Relaxed structures: Ia-3 Y2O3(110) on P-4m2 CdZnTe2(112) [zincblende (110)]

2 cells of Y2O3(110) on 3 of CdZnTe2(112), with [001] along [20-1]; the film is strained by +3.5% and +2.5% in the plane and −2.2% along its normal. The learned potential PET-MAD placed the film on the substrate, for up to three pairs of terminations. DFT then relaxed up to 6 Å on each side of the interface, with the rest of the substrate held and the rest of the film rigid, and the same atoms of each slab alone.

The strained slab of Ia-3 Y2O3(110) alone (120 O and 80 Y atoms), relaxed in r2SCAN+rVV10:
200
Lattice="6.2657 8.9427 0 -12.5314 8.9427 0 0 0 30.24" pbc="T T F"
O -9.011 10.944 6.715
O 0.388 10.944 6.715
O 0.55 4.044 6.781
O -2.583 12.986 6.781
Y 0.051 6.176 6.939
Y -3.082 15.118 6.939
O -10.614 8.081 7.037
O -1.215 8.081 7.037
O -5.494 9.25 6.974
O 3.905 9.25 6.974
Y 2.834 4.051 7.096
Y -3.424 8.602 7.109
Y 5.975 8.602 7.109
Y -0.299 12.994 7.096
O -4.354 4.271 7.298
O -7.282 6.346 7.326
O 2.116 6.346 7.326
Y -6.88 10.996 7.254
Y 2.519 10.996 7.254
O -7.487 13.214 7.298
Y -9.895 9.801 8.394
Y -0.497 9.801 8.394
O -4.084 7.215 8.572
O -7.217 16.158 8.571
O 0.286 0.987 8.669
O -0.968 5.478 8.667
Y -6.325 7.833 8.666
Y 3.073 7.833 8.666
O -2.847 9.929 8.669
O -4.101 14.421 8.667
Y -0.113 3.289 8.762
Y -3.246 12.232 8.762
O -2.351 2.904 8.881
O -7.645 9.731 8.906
O 1.753 9.731 8.906
O -5.484 11.846 8.881
Y -3.229 5.062 8.982
O -10.297 12.079 8.971
O -0.899 12.079 8.971
Y -6.362 14.004 8.982
O -7.375 6.506 10.286
O 2.023 6.506 10.286
Y -3.19 8.416 10.416
O -10.248 8.6 10.357
O -0.85 8.601 10.357
Y -6.323 17.359 10.416
O -4.505 3.985 10.537
O -7.638 12.928 10.537
Y -0.271 6.382 10.637
Y -6.543 10.842 10.618
Y 2.856 10.842 10.618
Y -3.404 15.324 10.638
O -5.46 8.761 10.669
O 3.939 8.762 10.669
Y 2.638 4.325 10.838
Y -0.495 13.268 10.838
O 0.293 4.153 10.85
O -2.598 6.286 10.919
O -2.84 13.096 10.85
O -5.731 15.228 10.919
Y -6.754 7.648 12.207
Y 2.645 7.648 12.207
O 0.3 0.634 12.264
O -2.317 3.032 12.263
O -2.833 9.577 12.264
O -5.45 11.975 12.263
Y -3.618 4.956 12.433
Y -9.865 9.461 12.43
Y -0.467 9.461 12.43
O -7.622 9.874 12.369
O 1.777 9.874 12.369
Y -6.751 13.899 12.433
O -10.223 11.735 12.493
O -0.825 11.735 12.493
O -5.856 5.56 12.601
O 3.543 5.56 12.601
O -8.971 7.256 12.596
O 0.428 7.256 12.596
Y -0.06 2.871 12.655
Y -3.193 11.813 12.655
O -2.745 6.401 13.951
O -5.685 8.422 14.028
O 3.713 8.422 14.028
Y -6.314 10.72 14.035
Y 3.084 10.72 14.035
O -5.878 15.344 13.951
O 0.543 4.483 14.169
O -2.59 13.426 14.169
Y 2.858 4.149 14.262
Y -3.409 8.621 14.261
Y 5.989 8.621 14.261
Y -0.275 13.092 14.262
O -4.226 3.815 14.355
O -7.359 12.758 14.355
Y -0.506 6.519 14.488
O -10.532 8.819 14.495
O -1.133 8.819 14.495
Y -3.638 15.462 14.488
O -0.939 1.895 14.572
O -4.072 10.837 14.572
Y -3.621 5.428 15.868
O -7.245 9.983 15.928
O 2.153 9.983 15.928
O -10.362 11.68 15.923
O -0.963 11.68 15.923
Y -6.754 14.371 15.868
O -5.994 5.508 16.031
O 3.404 5.508 16.031
Y -0.066 3.339 16.091
Y -6.349 7.779 16.093
Y 3.049 7.779 16.093
Y -3.199 12.281 16.091
O -8.595 7.365 16.154
O 0.804 7.365 16.154
O -1.366 5.264 16.26
O -3.985 7.664 16.26
Y -9.464 9.588 16.317
Y -0.065 9.588 16.317
O -4.499 14.206 16.26
O -7.118 16.607 16.26
O -1.108 2.019 17.61
O -4.241 10.962 17.61
O -3.978 4.14 17.685
Y -9.471 12.916 17.694
Y -0.073 12.916 17.694
O -7.111 13.083 17.685
O -10.754 8.467 17.836
O -1.355 8.467 17.836
Y -0.274 6.382 17.923
Y -6.544 10.856 17.922
Y 2.855 10.856 17.922
Y -3.407 15.324 17.923
O 0.805 4.299 18.011
O -2.328 13.241 18.011
O -5.973 8.63 18.159
O 3.425 8.63 18.159
Y -3.614 8.798 18.15
Y 5.785 8.798 18.15
O -8.842 10.749 18.235
O 0.556 10.749 18.235
Y -0.497 3.163 19.523
Y -3.63 12.106 19.523
O -5.966 5.14 19.577
O 3.433 5.14 19.577
O -8.559 7.513 19.568
O 0.84 7.513 19.568
Y -3.595 4.995 19.72
O -1.366 5.422 19.687
Y -9.9 9.442 19.743
Y -0.501 9.442 19.743
Y -6.728 13.937 19.72
O -4.499 14.365 19.687
O -3.953 7.261 19.798
O -7.086 16.203 19.798
O 0.413 1.079 19.903
O -2.721 2.766 19.937
Y -6.296 7.343 19.931
Y 3.102 7.343 19.931
O -2.72 10.022 19.903
O -5.854 11.709 19.937
O 0.606 4.007 21.272
O -9.045 10.936 21.279
O 0.353 10.936 21.279
O -2.527 12.949 21.272
Y -0.048 6.301 21.363
Y -3.181 15.244 21.363
O -5.683 8.951 21.503
O 3.715 8.951 21.503
Y 2.862 4.192 21.636
Y -0.271 13.135 21.636
O -10.464 8.313 21.667
O -1.065 8.313 21.667
Y -3.339 8.604 21.691
Y -6.472 17.547 21.691
O -4.244 4.374 21.796
O -7.377 13.316 21.796
Y -6.741 10.998 21.923
Y 2.658 10.998 21.923
O -7.201 6.42 21.959
O 2.198 6.42 21.959
O 0.36 1.197 23.092
Y -9.892 10.07 23.101
O -2.773 10.14 23.092
Y -0.494 10.07 23.101
Y -0.046 3.315 23.241
O -0.997 5.504 23.169
Y -6.302 7.871 23.24
Y 3.097 7.871 23.24
Y -3.179 12.257 23.241
O -4.13 14.447 23.169
O -4.193 7.105 23.27
O -7.326 16.047 23.27
O -2.325 3.053 23.379
Y -3.05 5.151 23.414
O -5.458 11.996 23.379
Y -6.183 14.094 23.414
O 2.202 3.276 23.528
O -7.741 9.497 23.455
O 1.658 9.497 23.455
O -0.931 12.218 23.528
